Relaxed structures from a DFT study of acetic acid adsorbed on TiN(111), with a full layer of NH in the places of the next N

They can include metastable forms and reference structures, such as a clean host or a free molecule. Learned potentials proposed many of the starting structures, and made any amorphous part.

A slab (H12N48O12Ti48), relaxed in rev-vdW-DF2 with the first 48 atoms held:
120
Lattice="10.362 0 0 -5.181 8.9737 0 0 0 31.0434" pbc="T T F"
O 1.727 0 5.007
O 6.908 0 5.007
O -0.863 1.496 5.007
O 4.317 1.496 5.007
O 1.727 2.991 5.007
O 6.908 2.991 5.007
O -0.863 4.487 5.007
O 4.317 4.487 5.007
O -3.454 5.982 5.007
O 1.727 5.982 5.007
O -0.863 7.479 5.007
O 4.317 7.479 5.007
Ti 3.454 0 5.958
Ti 8.635 0 5.958
Ti 0.863 1.496 5.958
Ti 6.045 1.496 5.958
Ti -1.727 2.991 5.958
Ti 3.454 2.991 5.958
Ti 0.863 4.487 5.958
Ti 6.045 4.487 5.958
Ti -1.727 5.982 5.958
Ti 3.454 5.982 5.958
Ti -4.317 7.479 5.958
Ti 0.863 7.479 5.958
N 0 0 7.18
N 5.181 0 7.18
N 2.591 1.496 7.18
N 7.772 1.496 7.18
N 0 2.991 7.18
N 5.181 2.991 7.18
N -2.591 4.487 7.18
N 2.591 4.487 7.18
N 0 5.982 7.18
N 5.181 5.982 7.18
N -2.591 7.479 7.18
N 2.591 7.479 7.18
Ti 1.727 0 8.401
Ti 6.908 0 8.401
Ti -0.863 1.496 8.401
Ti 4.317 1.496 8.401
Ti 1.727 2.991 8.401
Ti 6.908 2.991 8.401
Ti -0.863 4.487 8.401
Ti 4.317 4.487 8.401
Ti -3.454 5.982 8.401
Ti 1.727 5.982 8.401
Ti -0.863 7.479 8.401
Ti 4.317 7.479 8.401
N 3.454 0.001 9.625
N 8.635 0.001 9.625
N 0.864 1.496 9.625
N 6.045 1.496 9.625
N -1.727 2.992 9.625
N 3.454 2.992 9.625
N 0.864 4.488 9.625
N 6.045 4.488 9.625
N -1.727 5.983 9.625
N 3.454 5.983 9.625
N -4.317 7.479 9.625
N 0.864 7.479 9.625
Ti 0.001 0.002 10.852
Ti 5.182 0.002 10.852
Ti 2.591 1.498 10.852
Ti 7.773 1.498 10.852
Ti 0.001 2.993 10.852
Ti 5.182 2.993 10.852
Ti -2.59 4.489 10.852
Ti 2.591 4.489 10.852
Ti 0.001 5.985 10.852
Ti 5.182 5.984 10.852
Ti -2.59 7.48 10.852
Ti 2.591 7.48 10.852
N 1.728 0.001 12.07
N 6.909 0.001 12.07
N -0.863 1.497 12.07
N 4.318 1.497 12.07
N 1.727 2.993 12.07
N 6.909 2.993 12.069
N -0.863 4.488 12.07
N 4.318 4.488 12.07
N -3.453 5.984 12.07
N 1.728 5.984 12.07
N -0.863 7.479 12.07
N 4.318 7.479 12.07
Ti 3.456 0.004 13.302
Ti 8.637 0.004 13.302
Ti 0.865 1.499 13.302
Ti 6.047 1.5 13.302
Ti -1.725 2.995 13.302
Ti 3.456 2.995 13.302
Ti 0.865 4.491 13.302
Ti 6.047 4.491 13.302
Ti -1.725 5.986 13.302
Ti 3.456 5.986 13.302
Ti -4.316 7.482 13.302
Ti 0.866 7.482 13.302
N 0.001 0.002 14.384
N 5.182 0.002 14.384
N 2.591 1.498 14.384
N 7.772 1.498 14.384
N 0.001 2.993 14.384
N 5.182 2.993 14.384
N -2.59 4.489 14.384
N 2.591 4.489 14.384
N 0.001 5.984 14.384
N 5.182 5.984 14.384
N -2.59 7.48 14.384
N 2.591 7.48 14.384
H 2.587 1.49 15.408
H 7.768 1.49 15.408
H -0.004 2.986 15.408
H 5.178 2.986 15.408
H 2.587 4.482 15.408
H 7.768 4.481 15.408
H -0.003 5.977 15.408
H 5.178 5.977 15.408
H -2.594 7.473 15.408
H 2.587 7.473 15.408
H -0.003 8.969 15.408
H 5.177 8.968 15.408

A slab (H12N48O12Ti48), relaxed in vdW-DF2 with the first 48 atoms held:
120
Lattice="10.6041 0 0 -5.3021 9.1834 0 0 0 31.7688" pbc="T T F"
O 1.768 0 5.124
O 7.069 0 5.124
O -0.883 1.531 5.124
O 4.418 1.531 5.124
O 1.768 3.061 5.124
O 7.069 3.061 5.124
O -0.883 4.592 5.124
O 4.418 4.592 5.124
O -3.535 6.122 5.124
O 1.768 6.122 5.124
O -0.883 7.653 5.124
O 4.418 7.653 5.124
Ti 3.534 0 6.098
Ti 8.837 0 6.098
Ti 0.883 1.531 6.098
Ti 6.186 1.531 6.098
Ti -1.768 3.061 6.098
Ti 3.534 3.061 6.098
Ti 0.883 4.592 6.098
Ti 6.186 4.592 6.098
Ti -1.768 6.122 6.098
Ti 3.534 6.122 6.098
Ti -4.418 7.653 6.098
Ti 0.883 7.653 6.098
N 0 0 7.348
N 5.302 0 7.348
N 2.651 1.531 7.348
N 7.953 1.531 7.348
N 0 3.061 7.348
N 5.302 3.061 7.348
N -2.651 4.592 7.348
N 2.651 4.592 7.348
N 0 6.122 7.348
N 5.302 6.122 7.348
N -2.651 7.653 7.348
N 2.651 7.653 7.348
Ti 1.768 0 8.597
Ti 7.069 0 8.597
Ti -0.883 1.531 8.597
Ti 4.418 1.531 8.597
Ti 1.768 3.061 8.597
Ti 7.069 3.061 8.597
Ti -0.883 4.592 8.597
Ti 4.418 4.592 8.597
Ti -3.535 6.122 8.597
Ti 1.768 6.122 8.597
Ti -0.883 7.653 8.597
Ti 4.418 7.653 8.597
N 3.535 0 9.848
N 8.837 0.001 9.848
N 0.884 1.531 9.848
N 6.186 1.531 9.848
N -1.767 3.062 9.848
N 3.535 3.062 9.848
N 0.884 4.592 9.848
N 6.186 4.592 9.848
N -1.767 6.123 9.848
N 3.535 6.123 9.848
N -4.418 7.653 9.848
N 0.884 7.653 9.848
Ti 0.001 0.001 11.104
Ti 5.303 0.001 11.104
Ti 2.651 1.532 11.104
Ti 7.954 1.532 11.104
Ti 0 3.062 11.104
Ti 5.303 3.062 11.104
Ti -2.65 4.593 11.104
Ti 2.652 4.593 11.104
Ti 0 6.124 11.104
Ti 5.303 6.124 11.104
Ti -2.65 7.654 11.105
Ti 2.652 7.654 11.104
N 1.767 0 12.347
N 7.069 0 12.347
N -0.884 1.531 12.347
N 4.418 1.531 12.348
N 1.767 3.062 12.347
N 7.069 3.061 12.347
N -0.884 4.592 12.347
N 4.418 4.592 12.347
N -3.535 6.123 12.347
N 1.767 6.123 12.347
N -0.884 7.653 12.348
N 4.418 7.653 12.347
Ti 3.536 0.003 13.617
Ti 8.838 0.003 13.616
Ti 0.885 1.534 13.617
Ti 6.187 1.534 13.617
Ti -1.766 3.064 13.616
Ti 3.536 3.064 13.616
Ti 0.885 4.595 13.616
Ti 6.187 4.595 13.616
Ti -1.766 6.125 13.617
Ti 3.536 6.126 13.616
Ti -4.417 7.656 13.616
Ti 0.885 7.656 13.616
N 0 0 14.696
N 5.302 0 14.696
N 2.651 1.531 14.696
N 7.953 1.531 14.696
N 0 3.062 14.696
N 5.302 3.062 14.696
N -2.651 4.592 14.696
N 2.651 4.592 14.696
N 0 6.123 14.696
N 5.302 6.123 14.696
N -2.651 7.653 14.696
N 2.651 7.653 14.696
H 2.648 1.526 15.716
H 7.951 1.526 15.716
H -0.003 3.057 15.716
H 5.299 3.057 15.716
H 2.648 4.587 15.716
H 7.95 4.587 15.716
H -0.002 6.118 15.716
H 5.299 6.118 15.716
H -2.654 7.648 15.716
H 2.648 7.649 15.716
H -0.002 9.179 15.716
H 5.299 9.179 15.716
